Relaxed surfaces of NpAs2 (P4/nmm)

Miller indices refer to the conventional cell with roughly a = 4.0 Å, c = 8.2 Å. A slab's termination, or an adsorbate's site, needn't be the most stable one. Unless it was free, the lattice is the bulk crystal's, which may come from another functional.

A (001) slab (8 As and 4 Np atoms), relaxed in r2SCAN+rVV10:
12
Lattice="3.9805 0 0 0 3.9805 0 0 0 29.4074" pbc="T T F"
As 0.995 0.995 7.591
Np 2.985 2.985 8.295
As 2.985 0.995 10.6
As 0.995 2.985 10.6
Np 0.995 0.995 12.932
As 2.985 2.985 13.556
As 0.995 0.995 15.851
Np 2.985 2.985 16.475
As 2.985 0.995 18.807
As 0.995 2.985 18.807
Np 0.995 0.995 21.113
As 2.985 2.985 21.816

A (001) slab (8 As and 4 Np atoms), relaxed in r2SCAN:
12
Lattice="3.9965 0 0 0 3.9965 0 0 0 29.5034" pbc="T T F"
As 2.997 2.997 7.604
Np 0.999 0.999 8.308
As 2.997 0.999 10.625
As 0.999 2.997 10.625
Np 2.997 2.997 12.971
As 0.999 0.999 13.601
As 2.997 2.997 15.903
Np 0.999 0.999 16.533
As 2.997 0.999 18.879
As 0.999 2.997 18.879
Np 2.997 2.997 21.196
As 0.999 0.999 21.899

A (001) slab with C added as an adsorbate (32 As, 1 C and 16 Np atoms, net moment 2.6 μB), relaxed in r2SCAN with the first 24 atoms held:
49
Lattice="7.993 0 0 0 7.993 0 0 0 29.5034" pbc="T T F"
As 2.997 2.997 6.354
As 6.994 2.997 6.354
As 2.997 6.994 6.354
As 6.994 6.994 6.354
Np 0.999 0.999 7.058
Np 4.996 0.999 7.058
Np 0.999 4.996 7.058
Np 4.996 4.996 7.058
As 2.997 0.999 9.375
As 6.994 0.999 9.375
As 0.999 2.997 9.375
As 4.996 2.997 9.375
As 2.997 4.996 9.375
As 6.994 4.996 9.375
As 0.999 6.994 9.375
As 4.996 6.994 9.375
Np 2.997 2.997 11.721
Np 6.994 2.997 11.721
Np 2.997 6.994 11.721
Np 6.994 6.994 11.721
As 0.999 0.999 12.351
As 4.996 0.999 12.351
As 0.999 4.996 12.351
As 4.996 4.996 12.351
As 2.979 3.017 14.66
As 6.972 3.018 14.683
As 2.979 7.008 14.678
As 6.975 7.009 14.66
Np 0.985 1.006 15.252
Np 4.982 1.013 15.3
Np 0.988 5.002 15.3
Np 4.983 5.012 15.262
As 7.121 1.063 17.657
As 2.955 1.174 17.665
As 0.93 2.867 17.656
As 4.762 3.014 17.679
As 3.097 5.055 17.651
As 6.976 5.218 17.676
As 4.931 6.893 17.654
As 0.814 7.034 17.666
Np 6.825 3.163 19.944
Np 2.926 7.058 19.987
Np 2.891 3.013 20.105
Np 6.966 7.089 20.103
C 1.316 0.69 20.767
As 4.949 1.075 20.797
As 0.915 5.035 20.8
As 4.91 5.073 20.843
As 0.406 1.586 21.962

A (001) slab with CO added as an adsorbate (32 As, 1 C, 16 Np and 1 O atoms, net moment 1.9 μB), relaxed in r2SCAN with the first 24 atoms held:
50
Lattice="7.993 0 0 0 7.993 0 0 0 29.5034" pbc="T T F"
As 2.997 2.997 6.354
As 6.994 2.997 6.354
As 2.997 6.994 6.354
As 6.994 6.994 6.354
Np 0.999 0.999 7.058
Np 4.996 0.999 7.058
Np 0.999 4.996 7.058
Np 4.996 4.996 7.058
As 2.997 0.999 9.375
As 6.994 0.999 9.375
As 0.999 2.997 9.375
As 4.996 2.997 9.375
As 2.997 4.996 9.375
As 6.994 4.996 9.375
As 0.999 6.994 9.375
As 4.996 6.994 9.375
Np 2.997 2.997 11.721
Np 6.994 2.997 11.721
Np 2.997 6.994 11.721
Np 6.994 6.994 11.721
As 0.999 0.999 12.351
As 4.996 0.999 12.351
As 0.999 4.996 12.351
As 4.996 4.996 12.351
As 6.951 2.99 14.64
As 2.952 2.99 14.688
As 2.947 6.974 14.692
As 6.954 6.982 14.658
Np 4.955 1 15.232
Np 0.954 0.973 15.346
Np 0.956 4.985 15.278
Np 4.932 4.984 15.351
As 3.05 0.981 17.646
As 6.837 0.969 17.646
As 4.933 2.869 17.629
As 4.944 7.101 17.636
As 0.939 3.11 17.714
As 2.798 4.965 17.693
As 7.088 4.975 17.691
As 0.941 6.85 17.703
Np 3.043 2.928 19.979
Np 6.839 2.926 20.028
Np 3.028 7.003 19.998
Np 6.854 7.002 19.991
As 0.948 0.983 20.841
As 4.933 4.977 20.826
As 4.943 0.996 20.891
As 0.936 6.867 21.982
C 6.87 2.939 22.556
O 6.853 2.922 23.688

A (001) slab with CO added as an adsorbate (32 As, 1 C, 16 Np and 1 O atoms, net moment 0.9 μB), relaxed in r2SCAN with the first 24 atoms held:
50
Lattice="7.993 0 0 0 7.993 0 0 0 29.5034" pbc="T T F"
As 2.997 2.997 6.354
As 6.994 2.997 6.354
As 2.997 6.994 6.354
As 6.994 6.994 6.354
Np 0.999 0.999 7.058
Np 4.996 0.999 7.058
Np 0.999 4.996 7.058
Np 4.996 4.996 7.058
As 2.997 0.999 9.375
As 6.994 0.999 9.375
As 0.999 2.997 9.375
As 4.996 2.997 9.375
As 2.997 4.996 9.375
As 6.994 4.996 9.375
As 0.999 6.994 9.375
As 4.996 6.994 9.375
Np 2.997 2.997 11.721
Np 6.994 2.997 11.721
Np 2.997 6.994 11.721
Np 6.994 6.994 11.721
As 0.999 0.999 12.351
As 4.996 0.999 12.351
As 0.999 4.996 12.351
As 4.996 4.996 12.351
As 3 3.021 14.655
As 6.992 3.011 14.679
As 3 7.017 14.653
As 6.992 7.006 14.678
Np 1.001 1.002 15.286
Np 4.996 1.003 15.289
Np 1.002 4.998 15.289
Np 4.997 5.001 15.293
As 2.991 1.245 17.718
As 6.995 1.257 17.725
As 0.991 2.921 17.669
As 4.994 2.915 17.674
As 2.993 5.243 17.723
As 7 5.25 17.733
As 0.999 6.916 17.671
As 4.996 6.916 17.682
Np 2.995 3.131 20.089
Np 6.995 3.121 20.143
Np 2.997 7.126 20.103
Np 6.992 7.115 20.097
As 1.005 1.147 20.823
As 0.998 5.142 20.825
As 4.992 1.11 20.879
As 4.99 5.104 20.877
C 7.125 3.233 22.644
O 7.183 3.271 23.776

A (001) slab (32 As and 16 Np atoms, net moment 0.9 μB), relaxed in r2SCAN with the first 24 atoms held:
48
Lattice="7.993 0 0 0 7.993 0 0 0 29.5034" pbc="T T F"
As 2.997 2.997 6.354
As 6.994 2.997 6.354
As 2.997 6.994 6.354
As 6.994 6.994 6.354
Np 0.999 0.999 7.058
Np 4.996 0.999 7.058
Np 0.999 4.996 7.058
Np 4.996 4.996 7.058
As 2.997 0.999 9.375
As 6.994 0.999 9.375
As 0.999 2.997 9.375
As 4.996 2.997 9.375
As 2.997 4.996 9.375
As 6.994 4.996 9.375
As 0.999 6.994 9.375
As 4.996 6.994 9.375
Np 2.997 2.997 11.721
Np 6.994 2.997 11.721
Np 2.997 6.994 11.721
Np 6.994 6.994 11.721
As 0.999 0.999 12.351
As 4.996 0.999 12.351
As 0.999 4.996 12.351
As 4.996 4.996 12.351
As 2.998 3.026 14.656
As 6.994 3.026 14.656
As 2.997 7.022 14.656
As 6.993 7.022 14.656
Np 1 1.019 15.269
Np 4.995 1.019 15.269
Np 1 5.016 15.269
Np 4.997 5.016 15.269
As 0.997 2.909 17.638
As 4.994 2.909 17.638
As 0.997 6.904 17.637
As 4.994 6.905 17.637
As 2.996 1.255 17.699
As 6.993 1.257 17.7
As 2.997 5.252 17.7
As 6.993 5.251 17.7
Np 3.013 3.136 20.068
Np 7.009 3.136 20.064
Np 2.981 7.132 20.067
Np 6.978 7.132 20.068
As 0.997 1.136 20.807
As 4.994 1.135 20.807
As 1.001 5.131 20.813
As 4.996 5.132 20.812
